Relaxed crystal structures

ZrZnIn (Cmmm), relaxed in r2SCAN:
{"group": "Cmmm", "cell": {"a": 4.213, "b": 12.96, "c": 4.303}, "sites": [["Zr", "4i", 0, 0.3465, 0], ["Zn", "2a", 0, 0, 0], ["Zn", "2c", 0.5, 0, 0.5], ["In", "4j", 0, 0.1635, 0.5]]}

InZr3N2 (P-6m2), relaxed in r2SCAN:
{"group": "P-6m2", "cell": {"a": 3.252, "c": 10.243}, "sites": [["Zr", "1a", 0, 0, 0], ["In", "1b", 0, 0, 0.5], ["N", "2h", "1/3", "2/3", 0.1364], ["Zr", "2i", "2/3", "1/3", 0.2568]]}
